Relaxed structures: Fm-3m Pt(111) on Fd-3m Y2Ti2O7(110)

11 cells of Pt(111) on 1 of Y2Ti2O7(110), with [2-31] along [1-10]; the film is strained by +1.9% and −4.4% in the plane and +1.7% along its normal. The learned potential PET-MAD placed the film on the substrate, for up to three pairs of terminations. DFT then relaxed up to 6 Å on each side of the interface, with the rest of the substrate held and the rest of the film rigid, and the same atoms of each slab alone.

The interface (O84Pt66Ti24Y24), relaxed in r2SCAN+rVV10:
198
Lattice="7.1271 0 0 0 10.0793 0 0 0 50.4" pbc="T T F"
O 2 2.576 7.482
O 5.124 2.575 7.478
Ti 3.562 3.559 7.835
Y 7.125 4.025 7.799
O 2.16 5.068 8.016
O 4.972 5.071 8.016
O 0.002 5.932 9.101
O 3.562 0.152 9.423
O 3.564 7.019 9.414
O 0 9.928 9.373
Y 1.793 1.359 9.456
Y 5.333 1.358 9.456
O 7.126 2.785 9.494
Ti 1.869 6.147 9.507
Ti 5.257 6.149 9.506
O 3.563 3.017 9.55
O 1.45 7.645 10.767
O 5.677 7.645 10.768
O 2 5.03 10.938
O 5.125 5.031 10.937
Ti 0 8.946 10.937
Y 3.565 8.757 10.956
Ti 3.565 3.728 11.411
Y 0.001 3.649 11.453
O 1.444 0.04 11.568
O 5.68 0.04 11.565
O 2.118 2.55 11.613
O 5.01 2.55 11.613
Ti 1.795 1.181 13.046
Ti 5.347 1.183 13.047
O 3.563 4.652 13.008
Y 5.402 6.449 13.013
Y 1.722 6.451 13.011
O 3.562 7.64 12.951
O 7.126 8.039 13.014
O 3.566 0.519 13.077
O 0 2.076 13.059
O 7.125 5.097 13.066
O 1.461 0 14.491
O 5.666 0 14.491
O 2.103 2.52 14.491
O 5.024 2.52 14.491
Y 0 3.78 14.812
Ti 3.564 3.78 14.812
Ti 0 8.819 14.812
Y 3.564 8.819 14.812
O 2.103 5.04 15.133
O 5.024 5.04 15.133
O 1.461 7.559 15.133
O 5.666 7.559 15.133
O 3.564 0 16.594
Y 1.782 1.26 16.594
Y 5.345 1.26 16.594
O 0 2.52 16.594
O 3.564 2.974 16.594
O 0 5.494 16.594
Ti 1.782 6.3 16.594
Ti 5.345 6.3 16.594
O 3.564 7.106 16.594
O 0 9.625 16.594
O 2.103 5.04 18.055
O 5.024 5.04 18.055
O 1.461 7.559 18.055
O 5.666 7.559 18.055
Y 0 3.78 18.376
Ti 3.564 3.78 18.376
Ti 0 8.819 18.376
Y 3.564 8.819 18.376
O 1.461 0 18.697
O 5.666 0 18.697
O 2.103 2.52 18.697
O 5.024 2.52 18.697
O 3.564 0.454 20.158
Ti 1.782 1.26 20.158
Ti 5.345 1.26 20.158
O 0 2.066 20.158
O 3.564 4.586 20.158
O 0 5.04 20.158
Y 1.782 6.3 20.158
Y 5.345 6.3 20.158
O 3.564 7.559 20.158
O 0 8.013 20.158
O 1.461 0 21.619
O 5.666 0 21.619
O 2.103 2.52 21.619
O 5.024 2.52 21.619
Y 0 3.78 21.939
Ti 3.564 3.78 21.939
Ti 0 8.819 21.939
Y 3.564 8.819 21.939
O 2.103 5.04 22.26
O 5.024 5.04 22.26
O 1.461 7.559 22.26
O 5.666 7.559 22.26
O 3.57 0.043 23.681
Y 1.846 1.396 23.724
Y 5.298 1.388 23.716
O 3.572 3.002 23.718
O 0 5.535 23.695
Ti 1.776 6.241 23.694
Ti 5.354 6.239 23.695
O 3.562 7.111 23.695
O 7.123 9.653 23.748
O 0.006 2.581 23.767
O 2.122 5.087 25.177
O 4.998 5.103 25.179
O 1.442 7.584 25.15
O 5.681 7.59 25.153
Y 3.561 8.683 25.32
Ti 7.125 8.76 25.396
Y 0.014 3.763 25.713
O 1.596 0.013 25.775
O 5.547 0.016 25.795
Ti 3.568 3.925 25.773
O 2.11 2.611 25.891
O 5.054 2.63 25.899
Ti 1.725 1.17 27.173
Ti 5.44 1.2 27.172
O 7.123 8.074 27.239
O 0.03 2.015 27.291
O 7.112 5.197 27.277
Y 1.774 6.37 27.277
Y 5.34 6.379 27.294
O 3.554 7.816 27.281
O 3.565 4.869 27.355
O 3.584 1.047 27.639
O 5.763 0.033 28.61
O 1.447 9.995 28.554
Ti 0.017 8.745 28.982
Y 3.649 9.238 28.963
O 1.416 7.375 29.293
O 5.526 7.628 29.283
Pt 1.34 6.818 31.252
Pt 5.828 7.723 31.326
Pt 4.53 3.191 31.434
Pt 1.958 4.06 31.41
Pt 6.485 4.969 31.405
Pt 5.157 0.499 31.49
Pt 2.584 1.373 31.481
Pt 7.123 2.277 31.474
Pt 3.892 5.886 31.483
Pt 0.607 9.676 31.485
Pt 3.2 8.73 31.649
Pt 0.891 5.414 33.601
Pt 5.414 6.295 33.705
Pt 0.232 8.118 33.652
Pt 6.708 0.82 33.81
Pt 4.127 1.724 33.8
Pt 1.522 2.658 33.782
Pt 6.066 3.579 33.771
Pt 3.471 4.46 33.778
Pt 2.826 7.194 33.78
Pt 4.792 9.038 33.798
Pt 2.159 9.992 33.834
Pt 6.944 6.633 35.95
Pt 5.653 2.072 36.042
Pt 3.058 2.978 36.033
Pt 0.464 3.911 36.021
Pt 4.997 4.82 36.042
Pt 2.385 5.717 36.01
Pt 4.351 7.532 36.043
Pt 1.752 8.454 36.027
Pt 6.312 9.364 36.033
Pt 3.721 0.211 36.062
Pt 1.115 1.148 36.052
Pt 5.23 0.544 38.295
Pt 2.638 1.46 38.295
Pt 0.046 2.376 38.295
Pt 4.582 3.293 38.295
Pt 1.99 4.209 38.295
Pt 6.525 5.125 38.295
Pt 3.934 6.042 38.295
Pt 1.342 6.958 38.295
Pt 5.878 7.874 38.295
Pt 3.286 8.79 38.295
Pt 0.694 9.707 38.295
Pt 6.751 0.852 40.583
Pt 4.159 1.768 40.583
Pt 1.568 2.685 40.583
Pt 6.103 3.601 40.583
Pt 3.511 4.517 40.583
Pt 0.92 5.434 40.583
Pt 5.455 6.35 40.583
Pt 2.864 7.266 40.583
Pt 0.272 8.182 40.583
Pt 4.807 9.099 40.583
Pt 2.216 10.015 40.583
Pt 3.727 0.252 42.912
Pt 1.136 1.169 42.912
Pt 5.671 2.085 42.912
Pt 3.079 3.001 42.912
Pt 0.488 3.917 42.912
Pt 5.023 4.834 42.912
Pt 2.432 5.75 42.912
Pt 6.967 6.666 42.912
Pt 4.375 7.583 42.912
Pt 1.784 8.499 42.912
Pt 6.319 9.415 42.912

The strained slab of Fm-3m Pt(111) alone (Pt66), relaxed in r2SCAN+rVV10:
66
Lattice="7.1271 0 0 0 10.0793 0 0 0 25.6" pbc="T T F"
Pt 5.245 0.516 7.12
Pt 2.653 1.432 7.12
Pt 0.062 2.348 7.12
Pt 4.597 3.265 7.12
Pt 2.006 4.181 7.12
Pt 6.541 5.097 7.12
Pt 3.949 6.013 7.12
Pt 1.357 6.93 7.12
Pt 5.893 7.846 7.12
Pt 3.301 8.762 7.12
Pt 0.71 9.679 7.12
Pt 6.776 0.847 9.42
Pt 4.184 1.763 9.42
Pt 1.593 2.679 9.421
Pt 6.128 3.596 9.421
Pt 3.537 4.512 9.421
Pt 0.945 5.428 9.421
Pt 5.48 6.344 9.421
Pt 2.889 7.261 9.421
Pt 0.297 8.177 9.421
Pt 4.832 9.093 9.421
Pt 2.241 10.01 9.421
Pt 3.771 0.247 11.681
Pt 1.179 1.163 11.681
Pt 5.715 2.08 11.681
Pt 3.123 2.996 11.681
Pt 0.531 3.912 11.681
Pt 5.066 4.829 11.681
Pt 2.475 5.745 11.681
Pt 7.01 6.661 11.681
Pt 4.419 7.578 11.681
Pt 1.827 8.494 11.681
Pt 6.362 9.41 11.681
Pt 5.309 0.563 13.941
Pt 2.717 1.479 13.941
Pt 0.125 2.395 13.941
Pt 4.661 3.312 13.941
Pt 2.069 4.228 13.941
Pt 6.605 5.144 13.941
Pt 4.013 6.061 13.941
Pt 1.421 6.977 13.941
Pt 5.957 7.893 13.941
Pt 3.365 8.809 13.941
Pt 0.773 9.726 13.941
Pt 6.83 0.871 16.228
Pt 4.239 1.787 16.228
Pt 1.647 2.704 16.228
Pt 6.182 3.62 16.228
Pt 3.591 4.536 16.228
Pt 0.999 5.452 16.228
Pt 5.534 6.369 16.228
Pt 2.943 7.285 16.228
Pt 0.351 8.201 16.228
Pt 4.886 9.118 16.228
Pt 2.295 10.034 16.228
Pt 3.807 0.271 18.557
Pt 1.215 1.187 18.557
Pt 5.75 2.104 18.557
Pt 3.159 3.02 18.557
Pt 0.567 3.936 18.557
Pt 5.102 4.853 18.557
Pt 2.511 5.769 18.557
Pt 7.046 6.685 18.557
Pt 4.455 7.601 18.557
Pt 1.863 8.518 18.557
Pt 6.398 9.434 18.557
